Relaxed point defects in ZnTe4Be3 (P3m1)

Each is one defect in a periodic cell, named by the atoms that it adds and removes. Nearby atoms may have rearranged, and its site needn't be the most stable one. Unless it was free, the lattice is the bulk crystal's, which may come from another functional.

One interstitial H atom (Be81HTe108Zn27, charge +1), loosely relaxed in r2SCAN+rVV10:
217
Lattice="12.1503 0 0 6.0752 10.5225 0 0 0 40.272" pbc="T T T"
Zn 6.078 5.853 0.007
Zn 12.156 9.357 0.005
Zn 16.206 9.364 -0.002
Te 12.008 2.452 2.499
Te 8.016 2.341 2.6
Te 3.993 2.405 2.59
Te 10.188 5.725 2.598
Te 6.109 5.867 2.615
Te 14.24 5.913 2.599
Te 8.135 9.273 2.601
Te 12.136 9.351 2.611
Te 16.227 9.403 2.607
H 0.883 1.051 2.686
Zn 5.995 1.167 3.655
Zn 10.024 1.2 3.667
Zn 4.084 4.727 3.698
Zn 8.102 4.662 3.68
Zn 10.18 8.072 3.662
Zn 6.052 8.189 3.688
Zn 14.19 8.248 3.672
Zn 12.3 4.766 3.759
Zn 2.391 0.949 3.873
Te 10.121 1.176 6.249
Te 6.074 1.174 6.253
Te 4.057 4.677 6.277
Te 8.102 4.68 6.266
Te 12.173 4.692 6.312
Te 6.077 8.186 6.271
Te 10.131 8.181 6.255
Te 14.182 8.195 6.264
Te 2.022 1.167 6.359
Zn 8.101 2.345 7.323
Zn 12.11 2.356 7.345
Zn 6.083 5.85 7.335
Zn 10.118 5.857 7.337
Zn 12.156 9.362 7.323
Zn 16.207 9.363 7.329
Zn 4.087 2.353 7.359
Zn 14.21 5.874 7.353
Zn 8.11 9.315 7.354
Te 4.052 2.338 9.95
Te 8.097 2.332 9.926
Te 12.148 2.334 9.938
Te 6.075 5.844 9.933
Te 10.124 5.842 9.935
Te 14.178 5.848 9.946
Te 8.102 9.343 9.947
Te 12.146 9.35 9.924
Te 16.198 9.353 9.928
Be 2.03 1.166 10.738
Be 6.08 1.165 10.739
Be 10.122 1.167 10.737
Be 4.056 4.681 10.743
Be 8.101 4.673 10.733
Be 12.153 4.68 10.737
Be 6.074 8.183 10.738
Be 10.132 8.182 10.742
Be 14.176 8.191 10.737
Te 2.028 1.171 13.182
Te 6.081 1.171 13.182
Te 10.127 1.172 13.181
Te 4.055 4.681 13.184
Te 8.103 4.68 13.178
Te 12.154 4.679 13.181
Te 6.078 8.186 13.181
Te 10.13 8.186 13.184
Te 14.179 8.189 13.182
Be 4.051 2.338 13.991
Be 8.1 2.34 13.992
Be 12.149 2.338 13.991
Be 6.076 5.846 13.994
Be 10.125 5.844 13.991
Be 14.176 5.847 13.991
Be 8.1 9.352 13.991
Be 12.151 9.353 13.995
Be 16.201 9.353 13.992
Te 4.049 2.337 16.431
Te 8.1 2.338 16.432
Te 12.149 2.337 16.431
Te 6.075 5.845 16.434
Te 10.124 5.844 16.431
Te 14.174 5.845 16.431
Te 8.099 9.352 16.431
Te 12.149 9.352 16.435
Te 16.199 9.352 16.432
Be 2.027 1.171 17.238
Be 6.078 1.172 17.238
Be 10.128 1.171 17.239
Be 4.052 4.679 17.239
Be 8.103 4.678 17.241
Be 12.152 4.678 17.239
Be 6.077 8.186 17.24
Be 10.127 8.185 17.239
Be 14.178 8.186 17.24
Te 2.028 1.171 19.682
Te 6.077 1.172 19.681
Te 10.128 1.171 19.683
Te 4.052 4.678 19.683
Te 8.103 4.679 19.685
Te 12.153 4.679 19.683
Te 6.078 8.188 19.684
Te 10.128 8.187 19.682
Te 14.177 8.186 19.684
Be 4.049 2.337 20.49
Be 8.099 2.337 20.49
Be 12.15 2.338 20.49
Be 6.074 5.846 20.49
Be 10.125 5.846 20.49
Be 14.174 5.845 20.49
Be 8.1 9.354 20.49
Be 12.149 9.354 20.489
Be 16.199 9.353 20.49
Te 4.047 2.336 22.939
Te 8.097 2.337 22.939
Te 12.147 2.337 22.939
Te 6.072 5.843 22.938
Te 10.122 5.844 22.939
Te 14.172 5.844 22.939
Te 8.096 9.351 22.939
Te 12.147 9.351 22.938
Te 16.198 9.352 22.939
Be 2.025 1.17 23.744
Be 6.076 1.17 23.745
Be 10.126 1.171 23.746
Be 4.05 4.678 23.745
Be 8.101 4.678 23.746
Be 12.151 4.678 23.746
Be 6.075 8.185 23.745
Be 10.125 8.185 23.745
Be 14.176 8.185 23.747
Te 2.028 1.172 26.198
Te 6.077 1.173 26.198
Te 10.128 1.173 26.199
Te 4.053 4.68 26.198
Te 8.103 4.68 26.199
Te 12.152 4.679 26.199
Te 6.078 8.187 26.199
Te 10.127 8.187 26.198
Te 14.178 8.187 26.2
Be 4.049 2.339 27
Be 8.099 2.339 26.999
Be 12.15 2.338 27
Be 6.074 5.846 26.999
Be 10.124 5.846 26.999
Be 14.175 5.845 26.999
Be 8.099 9.354 27
Be 12.149 9.354 26.997
Be 16.2 9.354 26.999
Te 4.045 2.337 29.456
Te 8.094 2.336 29.456
Te 12.145 2.336 29.457
Te 6.07 5.845 29.455
Te 10.12 5.845 29.456
Te 14.171 5.845 29.455
Te 8.094 9.352 29.456
Te 12.145 9.351 29.453
Te 16.195 9.351 29.455
Be 2.023 1.171 30.252
Be 6.073 1.17 30.253
Be 10.123 1.171 30.251
Be 4.049 4.678 30.252
Be 8.098 4.678 30.25
Be 12.149 4.679 30.251
Be 6.074 8.186 30.253
Be 10.124 8.187 30.251
Be 14.174 8.186 30.251
Te 2.025 1.179 32.713
Te 6.074 1.178 32.714
Te 10.124 1.179 32.712
Te 4.055 4.686 32.713
Te 8.101 4.687 32.71
Te 12.153 4.688 32.71
Te 6.079 8.194 32.713
Te 10.128 8.196 32.712
Te 14.177 8.195 32.71
Be 4.046 2.345 33.51
Be 8.094 2.346 33.505
Be 12.146 2.345 33.503
Be 6.074 5.853 33.51
Be 10.122 5.854 33.502
Be 14.177 5.854 33.502
Be 8.099 9.36 33.51
Be 12.149 9.359 33.511
Be 16.199 9.359 33.505
Te 4.035 2.34 35.977
Te 8.082 2.342 35.969
Te 12.135 2.342 35.969
Te 6.065 5.849 35.976
Te 10.112 5.849 35.965
Te 14.172 5.854 35.965
Te 8.09 9.353 35.978
Te 12.141 9.354 35.978
Te 16.191 9.354 35.969
Be 10.107 1.173 36.747
Be 12.147 4.692 36.736
Be 2.011 1.173 36.757
Be 6.062 1.172 36.765
Be 4.044 4.682 36.764
Be 8.093 4.681 36.763
Be 6.068 8.19 36.768
Be 10.12 8.186 36.765
Be 14.171 8.191 36.768
Te 2.009 1.176 39.222
Te 6.059 1.166 39.222
Te 10.076 1.166 39.198
Te 4.055 4.688 39.223
Te 8.091 4.683 39.219
Te 12.155 4.731 39.186
Te 6.07 8.185 39.227
Te 10.131 8.191 39.225
Te 14.178 8.199 39.225
Zn 12.107 2.379 40.122
Zn 4.04 2.348 40.238
Zn 8.104 9.358 40.238
Zn 8.072 2.354 40.263
Zn 10.118 5.853 40.251
Zn 14.189 5.864 40.259

One interstitial H atom (Be81HTe108Zn27, charge -1), loosely relaxed in r2SCAN+rVV10:
217
Lattice="12.1503 0 0 6.0752 10.5225 0 0 0 40.272" pbc="T T T"
Zn 4.055 2.342 0.009
Zn 8.1 2.342 0.009
Zn 12.151 2.341 0.008
Zn 6.078 5.845 0.008
Zn 10.127 5.848 0.014
Zn 14.178 5.846 0.004
Zn 8.102 9.354 0.009
Zn 12.15 9.357 0.005
Zn 16.204 9.356 0.017
Te 4.05 2.337 2.597
Te 8.099 2.335 2.596
Te 12.149 2.337 2.596
Te 6.074 5.846 2.595
Te 10.12 5.844 2.603
Te 14.172 5.837 2.591
Te 8.097 9.35 2.597
Te 12.141 9.356 2.592
Te 16.196 9.35 2.606
Zn 2.022 1.165 3.642
Zn 14.157 8.173 3.63
Zn 6.073 1.166 3.655
Zn 10.122 1.167 3.658
Zn 4.047 4.675 3.653
Zn 8.091 4.67 3.661
Zn 12.144 4.673 3.653
Zn 6.072 8.179 3.659
Zn 10.119 8.18 3.655
Te 2.017 1.166 6.224
Te 6.077 1.172 6.238
Te 10.092 1.203 6.237
Te 4.05 4.677 6.235
Te 8.093 4.67 6.239
Te 12.148 4.68 6.239
Te 6.085 8.133 6.238
Te 10.124 8.181 6.242
Te 14.163 8.176 6.215
Zn 16.219 9.365 7.192
Zn 4.048 2.339 7.283
Zn 12.144 2.334 7.274
Zn 10.118 5.842 7.295
Zn 14.179 5.847 7.293
Zn 8.086 9.353 7.275
Zn 12.152 9.356 7.291
Zn 8.063 2.363 7.378
Zn 6.076 5.796 7.38
Te 16.065 9.264 9.785
Te 8.143 2.298 9.928
Te 12.234 2.349 9.87
Te 4.115 2.368 9.881
Te 10.083 5.82 9.896
Te 14.149 5.821 9.899
Te 6.07 5.893 9.93
Te 12.108 9.337 9.896
Te 8.146 9.427 9.874
Be 2.136 1.237 10.64
Be 6.126 1.197 10.649
Be 8.002 4.615 10.618
Be 4.106 4.699 10.641
Be 12.123 4.67 10.675
Be 14.109 8.149 10.693
Be 10.097 8.162 10.68
Be 10.859 0.658 10.965
Be 5.999 9.111 10.978
H 18.088 10.461 11.462
Te 2.045 1.187 13.134
Te 6.071 1.168 13.137
Te 4.044 4.68 13.127
Te 8.09 4.675 13.123
Te 12.141 4.668 13.144
Te 10.109 8.182 13.149
Te 10.117 1.16 13.219
Te 6.06 8.191 13.219
Te 14.177 8.186 13.153
Be 4.054 2.345 13.942
Be 8.076 2.349 13.931
Be 6.068 5.824 13.926
Be 10.106 5.834 13.936
Be 14.166 5.839 13.936
Be 12.139 9.349 13.934
Be 12.152 2.322 13.96
Be 8.085 9.369 13.959
Be 16.198 9.356 14.017
Te 4.048 2.336 16.411
Te 8.094 2.33 16.407
Te 12.155 2.337 16.421
Te 6.07 5.847 16.406
Te 10.114 5.842 16.407
Te 14.167 5.839 16.406
Te 8.099 9.355 16.42
Te 12.142 9.35 16.403
Te 16.177 9.341 16.46
Be 2.03 1.171 17.217
Be 6.073 1.168 17.206
Be 10.124 1.171 17.216
Be 4.05 4.678 17.201
Be 8.094 4.672 17.199
Be 12.146 4.677 17.207
Be 6.074 8.184 17.216
Be 10.124 8.184 17.206
Be 14.157 8.174 17.225
Te 2.027 1.17 19.677
Te 6.076 1.171 19.67
Te 10.127 1.173 19.677
Te 4.054 4.678 19.666
Te 8.099 4.679 19.664
Te 12.148 4.679 19.67
Te 6.079 8.184 19.678
Te 10.126 8.183 19.669
Te 14.171 8.183 19.684
Be 4.048 2.339 20.474
Be 8.097 2.339 20.472
Be 12.149 2.339 20.476
Be 6.074 5.843 20.475
Be 10.12 5.844 20.474
Be 14.173 5.84 20.472
Be 8.101 9.351 20.477
Be 12.144 9.352 20.475
Be 16.199 9.351 20.475
Te 4.048 2.336 22.934
Te 8.094 2.335 22.932
Te 12.145 2.334 22.936
Te 6.07 5.839 22.936
Te 10.122 5.842 22.935
Te 14.17 5.842 22.932
Te 8.094 9.35 22.936
Te 12.147 9.349 22.934
Te 16.196 9.35 22.935
Be 2.025 1.169 23.742
Be 6.074 1.167 23.743
Be 10.122 1.169 23.743
Be 4.047 4.676 23.743
Be 8.1 4.675 23.742
Be 12.15 4.675 23.743
Be 6.073 8.181 23.743
Be 10.124 8.184 23.742
Be 14.175 8.182 23.744
Te 2.028 1.171 26.199
Te 6.078 1.171 26.2
Te 10.126 1.172 26.2
Te 4.053 4.678 26.2
Te 8.102 4.678 26.199
Te 12.151 4.679 26.201
Te 6.077 8.185 26.2
Te 10.128 8.185 26.199
Te 14.176 8.186 26.202
Be 4.05 2.337 27.008
Be 8.099 2.338 27.009
Be 12.149 2.338 27.006
Be 6.075 5.844 27.009
Be 10.123 5.845 27.01
Be 14.174 5.844 27.007
Be 8.1 9.352 27.006
Be 12.149 9.353 27.009
Be 16.2 9.352 27.006
Te 4.045 2.334 29.463
Te 8.098 2.334 29.463
Te 12.147 2.334 29.46
Te 6.07 5.844 29.463
Te 10.122 5.843 29.464
Te 14.171 5.843 29.462
Te 12.146 9.349 29.463
Te 8.096 9.351 29.46
Te 16.197 9.35 29.46
Be 2.024 1.168 30.273
Be 6.075 1.168 30.27
Be 10.126 1.168 30.273
Be 4.049 4.676 30.269
Be 8.099 4.676 30.268
Be 12.15 4.675 30.271
Be 6.075 8.185 30.271
Be 10.123 8.185 30.271
Be 14.175 8.184 30.27
Te 2.03 1.173 32.724
Te 6.079 1.173 32.72
Te 10.127 1.173 32.724
Te 4.053 4.682 32.72
Te 8.103 4.681 32.718
Te 12.153 4.682 32.721
Te 6.078 8.186 32.722
Te 10.13 8.187 32.722
Te 14.177 8.187 32.721
Be 4.051 2.341 33.532
Be 8.099 2.341 33.533
Be 12.15 2.34 33.531
Be 6.075 5.845 33.534
Be 10.124 5.846 33.533
Be 14.175 5.847 33.534
Be 8.1 9.353 33.532
Be 12.15 9.355 33.533
Be 16.199 9.353 33.531
Te 4.042 2.333 35.979
Te 8.096 2.332 35.981
Te 12.145 2.332 35.978
Te 6.07 5.843 35.981
Te 10.12 5.842 35.98
Te 14.168 5.842 35.982
Te 8.093 9.349 35.979
Te 12.145 9.348 35.981
Te 16.195 9.35 35.978
Be 2.022 1.166 36.792
Be 6.072 1.168 36.786
Be 10.124 1.167 36.792
Be 4.048 4.675 36.785
Be 8.099 4.674 36.788
Be 12.146 4.673 36.789
Be 6.071 8.184 36.791
Be 10.121 8.183 36.789
Be 14.174 8.183 36.792
Te 2.027 1.169 39.223
Te 6.075 1.169 39.214
Te 10.122 1.168 39.222
Te 4.05 4.676 39.213
Te 8.103 4.678 39.218
Te 12.147 4.677 39.219
Te 6.073 8.183 39.221
Te 10.124 8.182 39.218
Te 14.176 8.186 39.222

One interstitial H atom (Be81HTe108Zn27, atomic moments summing to 0.7 μB), loosely relaxed in r2SCAN+rVV10:
217
Lattice="12.1503 0 0 6.0752 10.5225 0 0 0 40.272" pbc="T T T"
Zn 6.098 5.818 -0.001
Zn 10.139 5.861 0.014
Zn 14.201 5.864 0.012
Zn 12.171 9.37 0.014
Zn 4.081 2.35 0.11
Zn 8.139 2.339 0.111
Te 12.162 2.508 2.415
Te 8.084 9.292 2.534
Te 16.236 9.259 2.529
Te 6.077 5.637 2.587
Te 10.086 5.885 2.615
Te 14.194 5.872 2.612
Te 12.153 9.361 2.611
Te 8.309 2.137 2.686
Te 3.876 2.168 2.677
Zn 6.072 1.236 3.588
Zn 3.986 4.523 3.626
Zn 8.139 4.502 3.617
Zn 6.08 7.997 3.559
Zn 12.129 4.744 3.657
Zn 10.111 8.221 3.674
Zn 14.18 8.211 3.661
Zn 1.322 0.832 3.889
Zn 10.665 0.886 3.856
H 12.078 0.17 4.513
Te 6.079 1.197 6.217
Te 4.067 4.72 6.231
Te 8.09 4.716 6.225
Te 12.155 4.675 6.246
Te 6.076 8.216 6.183
Te 2.084 1.251 6.332
Te 10.12 8.212 6.264
Te 14.187 8.214 6.253
Te 10.053 1.26 6.361
Zn 12.157 2.336 7.346
Zn 4.129 2.417 7.333
Zn 6.086 5.922 7.287
Zn 10.133 5.859 7.286
Zn 14.184 5.866 7.286
Zn 8.082 9.408 7.289
Zn 12.163 9.398 7.292
Zn 16.233 9.408 7.285
Zn 8.023 2.423 7.358
Te 4.051 2.352 9.931
Te 8.078 2.357 9.95
Te 12.144 2.354 9.946
Te 6.067 5.86 9.906
Te 10.118 5.854 9.905
Te 14.167 5.855 9.903
Te 8.088 9.36 9.909
Te 12.146 9.369 9.907
Te 16.196 9.361 9.906
Be 2.023 1.178 10.714
Be 6.067 1.181 10.732
Be 10.119 1.179 10.714
Be 4.047 4.695 10.71
Be 8.092 4.699 10.715
Be 12.146 4.695 10.715
Be 6.069 8.197 10.71
Be 10.121 8.197 10.699
Be 14.174 8.197 10.702
Te 2.03 1.183 13.171
Te 6.077 1.179 13.183
Te 10.125 1.183 13.172
Te 4.055 4.695 13.167
Te 8.102 4.698 13.17
Te 12.154 4.696 13.171
Te 6.08 8.2 13.167
Te 10.127 8.198 13.16
Te 14.179 8.2 13.163
Be 4.049 2.352 13.976
Be 8.099 2.353 13.976
Be 12.149 2.351 13.972
Be 6.075 5.861 13.976
Be 10.125 5.86 13.973
Be 14.177 5.861 13.972
Be 8.101 9.364 13.973
Be 12.149 9.359 13.974
Be 16.201 9.363 13.972
Te 4.048 2.342 16.427
Te 8.099 2.343 16.427
Te 12.147 2.341 16.424
Te 6.072 5.849 16.426
Te 10.124 5.849 16.424
Te 14.174 5.85 16.423
Te 8.099 9.355 16.424
Te 12.148 9.353 16.424
Te 16.199 9.355 16.423
Be 2.025 1.175 17.227
Be 6.077 1.174 17.226
Be 10.126 1.174 17.228
Be 4.05 4.683 17.229
Be 8.102 4.685 17.229
Be 12.153 4.683 17.227
Be 6.077 8.19 17.229
Be 10.126 8.189 17.229
Be 14.177 8.19 17.229
Te 2.029 1.175 19.679
Te 6.077 1.174 19.678
Te 10.128 1.176 19.68
Te 4.052 4.682 19.681
Te 8.104 4.681 19.681
Te 12.153 4.681 19.68
Te 6.078 8.19 19.681
Te 10.129 8.191 19.681
Te 14.179 8.19 19.681
Be 4.051 2.342 20.487
Be 8.099 2.341 20.486
Be 12.151 2.341 20.487
Be 6.075 5.849 20.486
Be 10.126 5.85 20.486
Be 14.175 5.849 20.487
Be 8.1 9.357 20.486
Be 12.151 9.357 20.488
Be 16.201 9.358 20.487
Te 4.05 2.339 22.94
Te 8.1 2.341 22.939
Te 12.15 2.339 22.939
Te 6.075 5.847 22.938
Te 10.125 5.847 22.938
Te 14.175 5.847 22.939
Te 8.1 9.354 22.938
Te 12.149 9.354 22.94
Te 16.201 9.354 22.939
Be 2.028 1.173 23.748
Be 6.079 1.173 23.748
Be 10.128 1.173 23.748
Be 4.054 4.681 23.748
Be 8.104 4.681 23.749
Be 12.154 4.681 23.749
Be 6.079 8.188 23.749
Be 10.128 8.188 23.749
Be 14.179 8.189 23.748
Te 2.032 1.175 26.201
Te 6.083 1.175 26.201
Te 10.132 1.174 26.201
Te 4.057 4.682 26.201
Te 8.106 4.682 26.202
Te 12.157 4.683 26.202
Te 6.082 8.19 26.202
Te 10.132 8.19 26.202
Te 14.182 8.19 26.201
Be 4.054 2.341 27.007
Be 8.105 2.341 27.008
Be 12.154 2.342 27.008
Be 6.079 5.849 27.008
Be 10.129 5.849 27.008
Be 14.18 5.85 27.008
Be 8.104 9.356 27.008
Be 12.155 9.357 27.007
Be 16.205 9.356 27.009
Te 4.053 2.339 29.46
Te 8.105 2.339 29.461
Te 12.154 2.34 29.461
Te 6.079 5.847 29.461
Te 10.13 5.847 29.461
Te 14.179 5.847 29.46
Te 8.104 9.354 29.462
Te 12.155 9.354 29.46
Te 16.204 9.354 29.462
Be 2.033 1.173 30.265
Be 6.083 1.173 30.26
Be 10.133 1.173 30.265
Be 4.058 4.68 30.262
Be 8.108 4.681 30.262
Be 12.158 4.681 30.264
Be 6.083 8.187 30.265
Be 10.133 8.189 30.264
Be 14.182 8.189 30.264
Te 2.04 1.176 32.717
Te 6.09 1.176 32.711
Te 10.138 1.176 32.717
Te 4.065 4.684 32.713
Te 8.112 4.682 32.714
Te 12.162 4.685 32.715
Te 6.087 8.186 32.717
Te 10.14 8.193 32.715
Te 14.187 8.193 32.716
Be 4.065 2.343 33.518
Be 8.108 2.342 33.52
Be 12.161 2.344 33.519
Be 6.086 5.844 33.527
Be 10.132 5.851 33.518
Be 14.188 5.85 33.514
Be 8.109 9.354 33.517
Be 12.16 9.362 33.525
Be 16.211 9.355 33.519
Te 4.063 2.333 35.97
Te 8.102 2.33 35.973
Te 12.158 2.342 35.97
Te 6.082 5.828 35.983
Te 10.122 5.846 35.97
Te 14.189 5.846 35.963
Te 8.105 9.344 35.967
Te 16.207 9.343 35.97
Te 12.156 9.359 35.981
Be 2.041 1.165 36.756
Be 6.086 1.174 36.807
Be 10.133 1.165 36.756
Be 4.054 4.666 36.787
Be 8.114 4.663 36.79
Be 12.159 4.696 36.751
Be 6.085 8.17 36.768
Be 10.137 8.185 36.773
Be 14.181 8.183 36.772
Te 2.082 1.179 39.183
Te 10.126 1.178 39.185
Te 4.056 4.658 39.232
Te 8.131 4.65 39.236
Te 12.166 4.73 39.181
Te 6.092 8.155 39.203
Te 10.148 8.192 39.212
Te 14.186 8.195 39.21
Te 6.103 1.199 39.261
Zn 12.185 2.362 40.119
Zn 8.108 9.366 40.221
Zn 16.231 9.365 40.221
